Relaxed point defects in Ba3MgNb2O9 (P-3m1)

Each is one defect in a periodic cell, named by the atoms that it adds and removes. Nearby atoms may have rearranged, and its site needn't be the most stable one. Unless it was free, the lattice is the bulk crystal's, which may come from another functional.

One O vacancy (Ba18Mg6Nb12O53), relaxed in r2SCAN:
89
Lattice="-8.6772 -5.0098 0 8.6772 -5.0098 0 0 0 14.1999" pbc="T T T"
O -1.446 -7.515 0
O 1.437 -7.53 0.002
Ba -2.868 -5.01 0
O 0.01 -5.01 0
Ba 2.892 -5.01 0
O 5.775 -5.01 0
Ba 8.653 -5.01 0
O -4.329 -2.521 0.002
O -1.446 -2.505 0
Nb 0.01 -6.689 1.261
Nb -2.902 -1.679 1.261
Nb 2.892 -1.706 1.32
O -0.014 -8.303 2.322
O -1.402 -5.872 2.309
O 1.402 -5.886 2.32
O 4.383 -5.886 2.32
O -7.168 -5.827 2.272
O -4.402 -5.827 2.272
O 2.892 -3.359 2.282
O -2.878 -3.293 2.322
O -1.491 -0.862 2.309
Ba 2.892 -8.33 2.355
Ba -0.024 -3.358 2.362
Ba 5.809 -3.358 2.362
Mg -0.005 -10.015 3.544
Mg -2.887 -5.005 3.544
Mg 2.892 -5.03 3.553
Ba -0.004 -6.682 4.725
Ba -2.888 -1.672 4.725
O -2.903 -6.735 4.777
O 2.892 -6.729 4.798
O -7.187 -4.153 4.789
O -4.383 -4.153 4.789
O -1.4 -4.153 4.793
O 7.185 -4.153 4.793
O 1.404 -4.149 4.787
O 4.38 -4.149 4.787
O 0.01 -1.725 4.777
Ba 2.892 -1.673 4.763
Nb -5.785 -3.343 5.825
Nb 0.003 -3.341 5.83
Nb 5.782 -3.341 5.83
O -4.339 -7.51 7.095
O -1.446 -7.515 7.1
O 1.447 -7.52 7.104
O -5.785 -5.01 7.1
Ba -2.888 -5.01 7.1
O 0.006 -5.01 7.1
Ba 2.892 -5.01 7.1
O 5.778 -5.01 7.1
Ba 8.673 -5.01 7.1
O -4.339 -2.51 7.104
O -1.446 -2.505 7.1
O 1.447 -2.5 7.095
Nb -5.785 -6.677 8.375
Nb 0.003 -6.679 8.37
Nb 5.782 -6.679 8.37
O 0.01 -8.295 9.423
Ba 2.892 -8.347 9.437
O -7.187 -5.866 9.411
O -4.383 -5.866 9.411
O -1.4 -5.867 9.407
O 1.404 -5.871 9.412
O 4.38 -5.871 9.412
O 7.185 -5.867 9.407
O -2.903 -3.285 9.423
O 2.892 -3.29 9.402
Ba -2.888 -8.347 9.475
Ba -0.004 -3.338 9.475
Mg 2.892 -4.99 10.647
Mg -2.887 -5.014 10.656
Mg -0.005 -0.005 10.656
Ba -0.024 -6.662 11.838
Ba 5.809 -6.662 11.838
Ba 2.892 -1.69 11.845
O -1.491 -9.157 11.89
O -2.878 -6.727 11.878
O 2.892 -6.66 11.918
O -7.168 -4.192 11.928
O -4.402 -4.192 11.928
O -1.402 -4.147 11.89
O 1.402 -4.133 11.88
O 4.383 -4.133 11.88
O -0.014 -1.717 11.878
Nb -2.902 -8.341 12.939
Nb 2.892 -8.314 12.88
Nb 0.01 -3.331 12.939
O -4.329 -7.499 14.198
O 1.437 -2.489 14.198
